Relaxed point defects in Ca3MoO6 (R3)

Each is one defect in a periodic cell, named by the atoms that it adds and removes. Nearby atoms may have rearranged, and its site needn't be the most stable one. Unless it was free, the lattice is the bulk crystal's, which may come from another functional.

O in place of one Ca atom (Ca17Mo6O37, charge -3, atomic moments summing to 0.9 μB), loosely relaxed in r2SCAN:
60
Lattice="5.6532 -6.5278 -4.7926 -2.8266 8.1597 -4.7926 5.6532 6.5278 4.7926" pbc="T T T"
O 1.606 2.96 -7.891
Ca 2.875 1.631 -6.336
O 3.491 3.575 -5.457
O 1.359 5.095 -5.509
O 3.664 6.242 -5.454
O 4.194 0.091 -5.429
O 7.034 5.175 -5.32
Ca 5.722 3.31 -5.078
Ca 0.03 3.335 -4.949
Mo 5.665 -0.029 -4.184
Mo 2.84 4.937 -4.21
O 5.322 1.504 -3.253
O 1.721 3.826 -3.279
O 4.483 4.644 -3.306
O 4.669 -1.302 -3.247
O 7.294 -0.359 -3.211
O 7.497 3.69 -3.187
O -1.169 4.641 -3.169
O 2.353 6.48 -3.197
O 4.665 8.509 -3.175
O 7.987 6.453 -3.112
O -0.986 8.529 -2.986
O 1.698 9.561 -3.026
Ca 5.807 -3.295 -2.605
Ca 0.104 6.534 -2.514
Ca 8.317 1.625 -2.434
Ca 5.685 6.471 -2.426
O 0.424 0.875 -2.32
Ca 2.908 -1.479 -1.701
Ca 0.137 3.153 -1.691
Ca 5.496 3.224 -1.707
Ca 8.492 -1.564 -1.576
Ca 2.922 8.193 -1.56
O 0.701 5.135 -0.671
O 6.211 5.077 -0.689
O 4.188 6.603 -0.682
O 0.948 7.744 -0.665
O 3.495 10.176 -0.662
O 9.156 0.286 -0.574
O 9.424 2.831 -0.592
O 3.804 12.749 -0.551
O 6.941 1.836 -0.545
O 6.574 7.737 -0.51
O 3.715 2.868 -0.404
O 3.38 0.224 -0.328
Ca 8.437 4.843 -0.239
Ca 0.091 0.097 -0.03
Ca 5.642 0.068 0.049
Ca 2.866 4.933 -0.032
O 1.16 2.149 0.057
Mo 8.529 1.639 0.689
Mo 5.68 6.572 0.742
Mo 2.892 11.484 0.67
Mo 2.863 1.677 0.781
O 4.612 8.224 1.213
O 7.255 5.779 1.432
O 4.536 5.305 1.579
O 7.984 3.107 1.669
O 2.498 3.095 2.027
Ca 5.692 3.407 2.295

O in place of one Mo atom (Ca18Mo5O37, charge +2), loosely relaxed in r2SCAN:
60
Lattice="5.6532 -6.5278 -4.7926 -2.8266 8.1597 -4.7926 5.6532 6.5278 4.7926" pbc="T T T"
O 1.6 2.867 -7.986
Ca 2.621 4.865 -7.169
Ca 2.899 1.535 -6.407
O 4.302 -0.047 -5.492
O 6.926 4.971 -5.534
O 3.421 3.482 -5.391
O 3.662 6.113 -5.406
O 1.269 5.093 -5.287
Ca 5.655 3.23 -4.951
Ca 2.879 -1.668 -4.793
O 6.581 -3.012 -4.484
Mo 2.883 4.887 -4.109
Mo 5.609 0.096 -4.011
O 0.116 9.174 -3.98
O 7.532 -2.999 -3.434
O 5.004 1.622 -3.267
O 7.477 3.56 -3.347
O -1.222 4.622 -3.316
O 7.934 6.384 -3.274
O -0.995 8.429 -3.312
O 4.507 4.646 -3.23
O 4.55 8.556 -3.183
O 4.567 -1.171 -3.1
O 1.66 -0.207 -3.079
O 1.808 3.681 -3.103
O 2.361 6.397 -3.115
O 1.255 9.174 -3.121
O 7.133 -0.154 -3.047
Ca 0.1 6.446 -2.583
Ca 8.552 1.601 -2.473
Ca 5.702 6.585 -2.467
Ca 2.915 1.767 -2.332
Ca -0.119 3.335 -1.796
Ca 8.416 -1.644 -1.709
Ca 5.773 3.297 -1.69
Ca 2.746 -1.692 -1.608
Ca 2.859 8.091 -1.588
O 3.898 2.857 -0.76
O 3.478 10.057 -0.751
O 3.595 12.648 -0.754
O 9.062 0.197 -0.614
O 6.991 1.775 -0.581
O 9.396 2.824 -0.606
O 4.252 6.763 -0.566
O 0.925 7.537 -0.589
O 6.644 7.739 -0.567
O 6.346 5.15 -0.535
O 3.266 0.187 -0.365
O 0.803 4.89 -0.372
Ca 3.139 4.8 -0.272
Ca 5.673 -0.013 -0.089
Ca 5.682 9.753 -0.149
Mo 2.81 11.382 0.509
Mo 8.471 1.594 0.65
Mo 5.751 6.526 0.692
O 7.987 3.13 1.634
O 4.636 5.299 1.6
O 5.184 8.058 1.693
Ca 5.597 3.215 2.157
Ca 5.544 6.423 4.686

O in place of one Mo atom (Ca18Mo5O37, charge +4), loosely relaxed in r2SCAN:
60
Lattice="5.6532 -6.5278 -4.7926 -2.8266 8.1597 -4.7926 5.6532 6.5278 4.7926" pbc="T T T"
O 1.751 2.857 -8.039
Ca 2.857 1.536 -6.481
O 1.227 5.044 -5.453
O 6.915 5.023 -5.41
O 4.213 0.082 -5.322
O 3.789 5.856 -5.3
O 3.397 3.302 -5.132
Ca 5.705 3.227 -4.855
Ca 3.155 8.053 -4.838
Ca 2.864 -1.679 -4.706
Mo 8.423 4.848 -4.155
Mo 2.576 4.856 -4.23
O -0.592 8.103 -4.007
Mo 5.632 0.093 -3.948
O 1.502 3.684 -3.283
O 1.427 9.269 -3.297
O 5.135 1.616 -3.156
Ca 2.809 1.796 -3.201
O 7.36 3.644 -3.16
O -1.285 4.525 -3.216
O 2.238 6.381 -3.211
O 7.932 6.414 -3.216
O 7.218 -0.214 -3.071
O 4.616 -1.165 -3.028
O 1.636 -0.27 -3.008
O 4.683 8.535 -3.013
O 4.151 4.474 -2.778
Ca 5.441 -3.283 -2.512
Ca -0.001 6.357 -2.461
Ca 8.485 1.64 -2.384
Ca 5.705 6.468 -2.386
Ca -0.111 3.208 -1.76
Ca 8.46 -1.708 -1.719
O 3.569 3.58 -1.718
Ca 2.808 8.089 -1.656
Ca 5.731 3.209 -1.521
Ca 2.801 -1.367 -1.385
O 3.83 0.744 -0.753
O 8.908 0.161 -0.559
O 0.922 7.495 -0.591
O 3.299 9.978 -0.627
O 3.681 12.567 -0.63
O 9.397 2.803 -0.519
O 6.312 5.13 -0.496
O 4.297 6.885 -0.513
O 0.709 4.889 -0.391
O 6.765 7.743 -0.371
O 6.969 1.865 -0.346
Ca 5.506 9.673 -0.251
Ca 2.991 5.104 -0.157
O 0.938 3.498 0.255
O 3.217 1.075 0.51
Mo 8.533 1.618 0.767
Mo 5.728 6.485 0.76
O 1.937 3.483 1.259
O 4.634 5.186 1.596
O 8.13 3.11 1.809
O 5.111 7.906 1.841
Ca 5.763 3.232 2.319
Ca 5.446 6.355 4.565

O in place of one Mo atom (Ca18Mo5O37, charge -2, atomic moments summing to 1.7 μB), loosely relaxed in r2SCAN:
60
Lattice="5.6532 -6.5278 -4.7926 -2.8266 8.1597 -4.7926 5.6532 6.5278 4.7926" pbc="T T T"
O 1.524 3.085 -7.965
Ca 2.786 1.629 -6.392
O 3.53 3.528 -5.516
O 3.71 6.113 -5.459
O 4.188 0.187 -5.411
O 1.334 4.988 -5.414
O 6.932 5.068 -5.414
O 6.648 1.188 -5.256
Ca 2.839 -1.551 -4.877
Ca 5.694 3.24 -4.89
Mo 2.84 4.824 -4.217
Mo 5.621 0.011 -4.072
O 0.074 9.155 -3.678
O 4.477 4.557 -3.257
O -1.2 4.706 -3.274
O 4.627 -1.355 -3.236
O 1.65 -0.132 -3.22
O 1.833 3.61 -3.208
O 7.464 3.675 -3.233
O 2.371 6.349 -3.19
O 7.895 6.458 -3.197
O 4.601 8.515 -3.239
O 7.209 -0.283 -3.104
O 5.028 1.491 -3.128
O -0.94 8.406 -3.006
O 1.314 9.085 -2.942
Ca 5.96 -3.33 -2.721
Ca 8.453 1.663 -2.527
Ca 5.633 6.493 -2.491
Ca 0.154 6.459 -2.41
Ca 2.751 -1.805 -1.758
Ca 2.792 1.761 -1.791
Ca -0.096 3.306 -1.663
Ca 5.732 3.304 -1.647
Ca 2.901 8.112 -1.599
Ca 8.496 -1.476 -1.522
O 3.518 -0.06 -0.75
O 6.939 1.658 -0.694
O 9.223 2.953 -0.666
O 6.471 7.831 -0.693
O 3.431 10.081 -0.676
O 9.21 0.382 -0.642
O 0.63 5.144 -0.591
O 6.328 5.216 -0.609
O 4.16 6.627 -0.634
O 3.649 12.735 -0.633
O 1.04 1.973 -0.493
O 4.069 3.06 -0.256
Ca 5.606 -0.076 -0.074
Ca 5.622 9.811 -0.074
Ca 0.069 0.124 -0.027
Ca 2.808 4.913 -0.022
Mo 2.84 11.499 0.534
Mo 8.426 1.677 0.616
Mo 5.703 6.594 0.662
O 7.702 3.16 1.47
O 5.041 8.149 1.506
O 2.602 3.458 1.739
O 4.664 5.452 1.679
Ca 5.01 3.154 1.921

O in place of one Mo atom (Ca18Mo5O37, charge -4), loosely relaxed in r2SCAN:
60
Lattice="5.6532 -6.5278 -4.7926 -2.8266 8.1597 -4.7926 5.6532 6.5278 4.7926" pbc="T T T"
O 1.524 3.038 -7.959
Ca 2.753 1.609 -6.373
O 3.476 3.575 -5.553
O 4.181 0.191 -5.39
O 6.92 5.027 -5.441
O 6.638 1.193 -5.27
O 1.26 5.055 -5.261
O 3.629 6.216 -5.33
Ca 2.887 -1.568 -4.884
Ca 5.642 3.212 -4.917
Ca 0.011 3.283 -4.822
Mo 2.849 4.867 -4.23
Mo 5.643 0.006 -4.06
O 4.688 -1.399 -3.261
O 1.695 -0.129 -3.269
O 7.493 3.624 -3.291
O 4.526 4.554 -3.296
O -1.221 4.723 -3.251
O 4.589 8.5 -3.251
O 4.989 1.484 -3.152
O 1.873 3.583 -3.174
O 7.864 6.453 -3.246
Ca 6.111 -3.437 -3.057
O 7.22 -0.18 -3.109
O 2.405 6.313 -3.049
O -1.075 8.281 -3.024
O 1.268 8.943 -2.896
O -0.137 9.334 -2.685
Ca 8.529 1.668 -2.548
Ca 5.601 6.483 -2.49
Ca 0.177 6.487 -2.432
Ca 2.801 -1.794 -1.779
Ca 2.832 1.73 -1.726
Ca -0.069 3.322 -1.705
Ca 5.811 3.274 -1.701
Ca 2.922 8.09 -1.55
Ca 8.409 -1.438 -1.443
O 3.383 -0.09 -0.74
O 9.327 0.413 -0.666
O 6.984 1.563 -0.728
O 9.243 2.956 -0.712
O 6.416 7.835 -0.727
O 3.656 12.689 -0.674
O 0.623 5.138 -0.595
O 6.377 5.22 -0.634
O 4.157 6.569 -0.59
O 3.495 10.044 -0.649
O 1.014 2.094 -0.368
O 4.16 3.004 -0.417
Ca 0.211 0.113 -0.054
Ca 2.81 4.777 -0.104
Ca 5.378 0.004 -0.036
Mo 2.837 11.486 0.479
Mo 8.441 1.63 0.588
Mo 5.722 6.554 0.658
O 7.782 3.145 1.412
O 5.092 8.134 1.523
O 4.746 5.438 1.715
Ca 4.662 3.085 1.79
O 2.514 3.701 1.786

O in place of one Mo atom (Ca18Mo5O37, charge -6), loosely relaxed in r2SCAN:
60
Lattice="5.6532 -6.5278 -4.7926 -2.8266 8.1597 -4.7926 5.6532 6.5278 4.7926" pbc="T T T"
O 3.887 1.566 -8.285
O 1.425 3.368 -7.677
O 4.556 2.601 -7.432
Ca 2.718 1.597 -6.473
O 6.936 4.787 -5.579
O 6.545 1.101 -5.361
O 3.208 3.567 -5.284
O 4.059 0.257 -5.23
O 6.249 -1.502 -5.104
O 3.699 6.324 -5.114
Ca 5.498 3.086 -4.982
Ca 2.904 -1.569 -4.797
Ca 0.203 3.306 -4.759
O 1.179 5.365 -4.837
Mo 5.65 -0.019 -4.081
Mo 2.881 4.968 -4.063
O 7.588 3.291 -3.493
Ca 6.267 -3.581 -3.403
O 4.654 4.536 -3.295
Ca 0.339 7.359 -3.257
O -1.303 4.751 -3.223
O 7.575 6.047 -3.172
O 4.747 8.52 -3.215
O 1.913 8.945 -3.175
O 4.609 -1.324 -3.125
O 1.676 -0.151 -3.135
O 5.037 1.533 -3.101
O 1.934 3.623 -2.987
O 7.127 -0.098 -2.93
O 2.611 6.143 -2.628
Ca 8.648 1.579 -2.438
Ca 5.431 6.485 -2.433
Ca 2.931 1.693 -1.955
Ca 5.962 3.319 -1.826
Ca -0.054 3.531 -1.768
Ca 2.816 -1.899 -1.729
Ca 8.489 -1.536 -1.457
Ca 2.91 8.193 -1.449
Ca 0.327 0.176 -0.86
O 3.265 -0.11 -0.677
O 7.128 1.738 -0.719
O 6.399 7.795 -0.683
O 3.772 10.069 -0.671
O 1.15 2.169 -0.63
O 4.266 2.921 -0.593
O 9.421 2.979 -0.594
O 3.587 12.665 -0.631
O 9.369 0.367 -0.487
Ca 2.81 4.608 -0.489
O 6.341 5.2 -0.523
Ca 5.452 0.263 -0.424
O 4.106 6.542 -0.386
Mo 2.827 11.385 0.473
Mo 8.485 1.686 0.709
Mo 5.707 6.537 0.696
O 7.662 3.211 1.407
O 2.597 3.778 1.607
O 5.198 8.176 1.619
Ca 4.712 2.97 1.66
O 4.808 5.541 1.949

O in place of one Mo atom (Ca18Mo5O37, charge +3, atomic moments summing to 0.9 μB), loosely relaxed in r2SCAN:
60
Lattice="5.6532 -6.5278 -4.7926 -2.8266 8.1597 -4.7926 5.6532 6.5278 4.7926" pbc="T T T"
O 1.707 2.791 -8.058
Ca 2.791 1.529 -6.529
O 6.317 1.342 -5.583
O 1.271 5.069 -5.595
O 7.033 5.141 -5.355
O 4.023 0.143 -5.318
O 3.291 3.314 -5.208
O 3.924 5.822 -5.198
Ca 3.343 8.078 -4.851
Ca 5.539 3.355 -4.847
O -1.128 7.277 -4.4
Mo 2.525 4.915 -4.301
Mo 5.658 0.077 -4.165
Mo 8.325 4.729 -3.95
O 1.885 9.599 -3.462
Ca 2.822 1.787 -3.356
O 5.126 1.613 -3.265
O 1.462 3.755 -3.335
O 2.178 6.49 -3.347
O 7.27 -0.129 -3.208
O 4.677 -1.166 -3.14
O 1.653 -0.293 -3.086
O 7.255 3.563 -3.07
O 7.804 6.309 -3.141
O 4.671 8.605 -2.924
O 4.071 4.474 -2.799
Ca 5.499 -3.312 -2.746
Ca -0.066 6.393 -2.484
Ca 8.567 1.654 -2.319
Ca 5.563 6.454 -2.309
O 3.435 3.603 -1.759
Ca 8.435 -1.712 -1.728
Ca 2.705 8.153 -1.611
Ca 2.977 -1.238 -1.49
Ca 5.538 3.045 -1.473
Ca 0.177 3.252 -1.49
O 4.077 0.803 -0.772
O 0.655 5.27 -0.623
O 3.324 10.087 -0.56
O 8.737 0.133 -0.522
O 6.163 5.076 -0.452
O 7.091 1.994 -0.366
O 9.57 2.798 -0.389
O 4.161 6.853 -0.399
O 6.646 7.737 -0.419
O 3.91 12.674 -0.38
Ca 10.932 -0.219 -0.332
Ca 5.508 9.73 -0.159
Ca 8.465 4.839 0.002
Ca 2.832 4.972 -0.042
O 1.536 2.651 0.394
O 3.62 1.002 0.558
Mo 8.519 1.682 0.84
Mo 5.675 6.509 0.784
O 2.097 3.321 1.5
O 8.101 3.173 1.843
O 4.654 5.268 1.788
O 4.257 10.964 1.756
O 5.214 7.953 1.935
Ca 5.786 3.317 2.377

O in place of one Mo atom (Ca18Mo5O37, charge +1, atomic moments summing to 0.9 μB), loosely relaxed in r2SCAN:
60
Lattice="5.6532 -6.5278 -4.7926 -2.8266 8.1597 -4.7926 5.6532 6.5278 4.7926" pbc="T T T"
O 4.333 1.77 -7.968
O 1.515 2.876 -7.872
Ca 2.687 4.793 -7.137
Ca 2.883 1.469 -6.377
O 6.923 4.864 -5.621
O 4.286 -0.134 -5.443
O 6.548 0.998 -5.391
O 3.753 6.003 -5.393
O 3.336 3.403 -5.29
O 1.283 5.117 -5.29
Ca 5.589 3.199 -4.981
Ca 8.435 8.082 -4.73
O 6.621 -3.03 -4.454
Mo 2.849 4.873 -4.07
Mo 5.596 0.064 -4.009
O 7.585 -2.992 -3.416
O 7.457 3.475 -3.396
O 1.688 9.323 -3.394
O 4.976 1.594 -3.273
O -1.268 4.64 -3.324
O 7.753 6.268 -3.303
O 4.472 4.633 -3.18
O 4.551 8.53 -3.199
O 4.599 -1.217 -3.067
O 1.658 -0.224 -3.089
O 1.755 3.678 -3.089
O 2.335 6.4 -3.128
O 7.125 -0.152 -3.006
Ca -0.029 6.637 -2.68
Ca 8.566 1.596 -2.449
Ca 2.873 1.755 -2.411
Ca 5.622 6.577 -2.433
Ca -0.148 3.416 -1.786
Ca 8.481 -1.653 -1.692
Ca 5.775 3.294 -1.717
Ca 2.754 -1.642 -1.559
Ca 2.808 8.14 -1.631
O 3.815 2.962 -0.878
O 3.515 10.058 -0.773
O 3.563 12.656 -0.735
O 9.068 0.207 -0.574
O 7.003 1.829 -0.582
O 9.428 2.818 -0.56
O 6.574 7.735 -0.55
O 3.517 0.257 -0.49
O 6.304 5.148 -0.525
O 4.194 6.82 -0.522
O 0.805 4.873 -0.332
Ca 5.828 -0.074 -0.198
Ca 3.101 4.88 -0.241
Ca 5.682 9.784 -0.151
Ca 8.492 4.817 0.054
Mo 2.768 11.354 0.485
O 3.365 1.205 0.581
Mo 8.476 1.593 0.685
Mo 5.726 6.554 0.709
O 4.613 5.308 1.593
O 7.975 3.142 1.664
O 5.208 8.07 1.744
Ca 5.636 3.224 2.136

O in place of one Mo atom (Ca18Mo5O37, charge -1, atomic moments summing to 0.8 μB), loosely relaxed in r2SCAN:
60
Lattice="5.6532 -6.5278 -4.7926 -2.8266 8.1597 -4.7926 5.6532 6.5278 4.7926" pbc="T T T"
O 1.573 3.03 -7.969
Ca 2.8 1.638 -6.39
O 4.178 0.176 -5.424
O 3.451 3.529 -5.44
O 1.321 5.033 -5.414
O 6.928 5.051 -5.375
O 3.673 6.177 -5.405
O 6.635 1.185 -5.292
Ca 5.648 3.222 -4.996
Ca 2.842 -1.573 -4.863
Mo 2.849 4.881 -4.164
Mo 5.65 -0.005 -4.1
O 0.127 9.382 -3.581
O 4.49 4.608 -3.276
O -1.193 4.703 -3.285
O 4.575 -1.274 -3.2
O 1.607 -0.217 -3.225
O 5.063 1.519 -3.2
O 7.497 3.646 -3.236
O 1.801 3.66 -3.204
O 7.956 6.468 -3.208
O 4.599 8.537 -3.22
O 7.221 -0.304 -3.117
O 2.333 6.395 -3.149
O 7.908 -3.126 -3.025
O -0.837 8.554 -2.935
O 1.388 9.296 -2.913
Ca 5.69 -3.252 -2.51
Ca 8.476 1.61 -2.503
Ca 5.656 6.514 -2.496
Ca 0.117 6.498 -2.432
Ca 2.838 1.646 -2.182
Ca 2.756 -1.745 -1.704
Ca -0.074 3.334 -1.702
Ca 5.715 3.274 -1.692
Ca 2.891 8.098 -1.576
Ca 8.486 -1.544 -1.536
O 6.971 1.68 -0.667
O 6.476 7.788 -0.681
O 3.455 10.083 -0.69
O 3.599 12.69 -0.713
O 3.415 0.013 -0.643
O 9.235 0.32 -0.617
O 1.202 1.944 -0.649
O 3.867 2.947 -0.637
O 9.288 2.916 -0.643
O 0.605 5.141 -0.593
O 6.324 5.171 -0.632
O 4.143 6.573 -0.621
Ca 5.657 9.806 -0.099
Ca 5.55 0.002 -0.031
Ca 0.146 0.099 -0.026
Ca 2.789 4.782 -0.03
Mo 8.466 1.641 0.614
Mo 5.652 6.532 0.637
Mo 2.823 11.466 0.59
O 7.795 3.144 1.532
O 5.056 8.093 1.531
O 4.635 5.335 1.641
Ca 5.452 3.222 2.238

O in place of one Mo atom (Ca18Mo5O37, charge -3, atomic moments summing to 0.9 μB), loosely relaxed in r2SCAN:
60
Lattice="5.6532 -6.5278 -4.7926 -2.8266 8.1597 -4.7926 5.6532 6.5278 4.7926" pbc="T T T"
O 1.507 3.082 -7.956
Ca 2.744 1.638 -6.358
O 3.515 3.527 -5.486
O 4.196 0.194 -5.447
O 1.341 4.969 -5.421
O 6.93 5.09 -5.38
O 3.653 6.166 -5.401
O 6.668 1.227 -5.243
Ca 2.859 -1.546 -4.899
Ca 5.686 3.25 -4.928
Mo 2.843 4.844 -4.202
Mo 5.658 -0.009 -4.106
O -0.003 9.391 -3.487
O 4.639 -1.383 -3.302
O 1.633 -0.137 -3.253
O 7.522 3.653 -3.277
O 4.502 4.565 -3.276
O -1.174 4.75 -3.299
O 4.582 8.498 -3.272
O 5.034 1.458 -3.155
O 1.849 3.6 -3.193
O 7.919 6.482 -3.201
O 7.223 -0.318 -3.13
O 2.352 6.344 -3.143
O -0.99 8.549 -2.934
O 1.255 9.095 -2.862
Ca 5.942 -3.33 -2.679
Ca 8.485 1.622 -2.577
Ca 5.625 6.489 -2.503
Ca 0.14 6.561 -2.459
Ca 2.769 -1.813 -1.786
Ca 2.865 1.705 -1.693
Ca -0.09 3.339 -1.689
Ca 5.811 3.273 -1.684
Ca 2.922 8.087 -1.576
Ca 8.459 -1.459 -1.463
O 6.993 1.537 -0.768
O 3.385 -0.151 -0.667
O 9.322 0.396 -0.655
O 9.207 2.953 -0.713
O 0.662 5.195 -0.658
O 6.393 7.829 -0.733
O 3.462 10.1 -0.719
O 3.626 12.746 -0.68
O 6.356 5.226 -0.637
O 4.115 6.529 -0.623
O 1.065 2.124 -0.403
O 4.216 2.952 -0.318
Ca 5.449 -0.027 -0.061
Ca 5.636 9.823 -0.065
Ca 0.198 0.179 -0.014
Ca 2.806 4.675 -0.003
Mo 2.852 11.523 0.504
Mo 8.428 1.646 0.568
Mo 5.675 6.559 0.641
O 7.678 3.138 1.399
O 5.046 8.14 1.491
O 4.656 5.432 1.682
Ca 4.971 3.14 1.904
O 2.522 3.432 1.916

O in place of one Mo atom (Ca18Mo5O37, charge -5, atomic moments summing to 0.9 μB), loosely relaxed in r2SCAN:
60
Lattice="5.6532 -6.5278 -4.7926 -2.8266 8.1597 -4.7926 5.6532 6.5278 4.7926" pbc="T T T"
O 1.446 3.19 -7.857
O 4.606 2.52 -7.528
Ca 2.7 1.599 -6.534
O 6.945 4.962 -5.459
O 4.191 0.318 -5.406
O 3.377 3.558 -5.445
O 6.701 1.237 -5.205
O 1.288 5.184 -5.129
O 3.752 6.253 -5.138
Ca 2.944 -1.506 -4.911
Ca 5.614 3.194 -4.95
Ca 0.135 3.305 -4.76
Mo 5.68 0.014 -4.064
Mo 2.88 4.884 -4.142
O -1.446 8.026 -3.593
O 4.675 -1.382 -3.269
O 7.546 3.535 -3.315
Ca 6.177 -3.584 -3.223
O 1.689 -0.129 -3.182
O 4.581 4.481 -3.249
O -1.2 4.884 -3.221
O 7.713 6.27 -3.152
O 4.668 8.504 -3.231
O 7.225 -0.199 -3.07
O 5.015 1.48 -3.12
O 1.885 3.571 -3.12
O 1.62 8.959 -2.922
O 2.489 6.214 -2.84
Ca 8.567 1.638 -2.54
Ca 5.5 6.447 -2.498
Ca 0.255 6.946 -2.5
Ca 2.819 -1.853 -1.774
Ca 2.923 1.781 -1.83
Ca -0.081 3.487 -1.762
Ca 5.894 3.27 -1.705
Ca 3 8.18 -1.489
Ca 8.459 -1.474 -1.441
Ca 0.284 0.184 -0.86
O 3.319 -0.086 -0.725
O 7.012 1.552 -0.732
O 9.278 2.987 -0.711
O 6.414 7.823 -0.708
O 3.62 12.671 -0.688
O 9.351 0.415 -0.615
O 0.602 5.228 -0.596
O 6.4 5.219 -0.586
O 1.075 2.19 -0.533
O 4.19 3.036 -0.476
O 4.161 6.53 -0.505
O 3.653 10.045 -0.533
Ca 2.784 4.728 -0.184
Ca 5.381 0.06 0.01
Mo 2.858 11.489 0.521
Mo 8.436 1.662 0.614
Mo 5.728 6.533 0.648
O 7.708 3.192 1.361
O 5.153 8.134 1.598
Ca 4.641 2.974 1.775
O 2.513 3.675 1.759
O 4.792 5.476 1.826

Ca in place of one O atom (Ca19Mo6O35, charge +2, atomic moments summing to 1.8 μB), loosely relaxed in r2SCAN:
60
Lattice="5.6532 -6.5278 -4.7926 -2.8266 8.1597 -4.7926 5.6532 6.5278 4.7926" pbc="T T T"
O 1.693 2.999 -8.037
Ca 2.493 4.909 -7.072
Ca 5.692 3.192 -6.663
Ca 2.831 1.598 -6.597
O 6.392 1.444 -5.459
O 6.804 4.838 -5.526
O 3.633 3.428 -5.427
O 1.2 5.148 -5.275
O 3.757 6.034 -5.324
O 4.027 0.247 -5.246
Ca 3.021 8.119 -4.718
Mo 5.626 0.005 -4.128
Ca 5.616 3.422 -4.112
Mo 2.809 4.901 -4.066
O -1.012 8.5 -3.478
Ca 2.768 1.503 -3.406
O 7.314 -0.256 -3.349
O 7.825 6.459 -3.312
O 1.706 9.469 -3.322
O 4.658 -1.255 -3.202
O 1.568 -0.41 -3.173
O 1.763 3.58 -3.248
O -1.228 4.684 -3.163
O 4.72 8.603 -3.054
O 5.171 1.478 -3.047
O 7.521 3.782 -3.016
O 2.324 6.435 -2.978
O 4.291 4.587 -2.734
Ca 0.054 6.513 -2.55
Ca 8.409 1.688 -2.421
Ca 5.662 6.501 -2.372
Ca 8.474 -1.568 -1.667
Ca 0.042 3.248 -1.66
Ca 2.768 -1.542 -1.603
Ca 2.819 8.275 -1.617
Ca 5.307 3.146 -1.187
O 3.85 0.39 -0.986
O 1.377 1.564 -1.02
O 0.542 5.252 -0.71
Ca 2.784 5.269 -0.709
O 8.955 0.252 -0.594
O 9.412 2.844 -0.593
O 4.257 6.929 -0.558
O 3.467 10.11 -0.568
O 3.608 12.674 -0.644
O 6.959 1.9 -0.454
O 6.129 5.097 -0.532
O 6.787 7.744 -0.416
Ca 8.392 4.857 -0.172
Ca 5.67 9.723 -0.117
Mo 2.851 1.442 0.108
O 3.263 3.224 0.08
Mo 8.505 1.684 0.702
Mo 2.888 11.441 0.669
Mo 5.601 6.504 0.76
O 8.056 3.205 1.695
O 4.607 5.309 1.728
O 5.064 8.044 1.675
Ca 5.71 3.277 2.298
Ca 5.516 6.54 4.561

Ca in place of one O atom (Ca19Mo6O35, charge +3, atomic moments summing to 0.7 μB), loosely relaxed in r2SCAN:
60
Lattice="5.6532 -6.5278 -4.7926 -2.8266 8.1597 -4.7926 5.6532 6.5278 4.7926" pbc="T T T"
O 1.638 2.997 -7.969
Ca 5.638 3.204 -6.667
Ca 2.82 1.608 -6.583
O 6.815 4.817 -5.473
O 6.398 1.438 -5.417
O 1.316 5.027 -5.37
O 3.735 6.011 -5.41
O 3.62 3.408 -5.306
O 4.025 0.27 -5.23
Ca 3.019 8.131 -4.807
Mo 5.605 0.002 -4.094
Ca 5.686 3.338 -4.126
Mo 2.811 4.919 -4.093
Ca 2.784 1.556 -3.438
O -1.014 8.481 -3.436
O 7.834 6.459 -3.302
O 1.637 9.498 -3.334
O 4.597 -1.259 -3.21
O 7.263 -0.286 -3.229
O 1.764 3.637 -3.247
O -1.212 4.695 -3.209
O 2.282 6.432 -3.158
O 1.541 -0.36 -3.103
O 4.669 8.584 -3.097
O 5.14 1.464 -3
O 7.52 3.785 -2.966
O 4.307 4.668 -2.943
Ca 0.018 6.535 -2.507
Ca 5.43 -3.229 -2.417
Ca 8.454 1.681 -2.411
Ca 5.671 6.552 -2.378
Ca 0.021 3.314 -1.667
Ca 2.754 -1.64 -1.606
Ca 8.518 -1.57 -1.569
Ca 2.81 8.24 -1.648
Ca 5.501 3.245 -1.325
O 3.744 0.203 -0.823
O 1.29 1.696 -0.816
O 0.581 5.279 -0.661
O 3.566 12.658 -0.67
O 9.012 0.272 -0.577
O 4.228 6.905 -0.571
O 3.428 10.077 -0.565
O 6.982 1.868 -0.504
O 9.426 2.863 -0.549
O 6.195 5.177 -0.544
O 3.485 3.115 -0.352
O 6.762 7.766 -0.398
Ca 2.807 5.235 -0.246
Ca 8.422 4.871 -0.138
Ca 5.637 9.733 -0.117
Mo 2.848 1.475 0.091
Mo 8.496 1.68 0.705
Mo 2.862 11.434 0.652
Mo 5.621 6.527 0.761
O 4.518 5.281 1.607
O 7.974 3.197 1.667
O 5.079 8.06 1.675
Ca 5.668 3.256 2.267
Ca 5.551 6.539 4.635
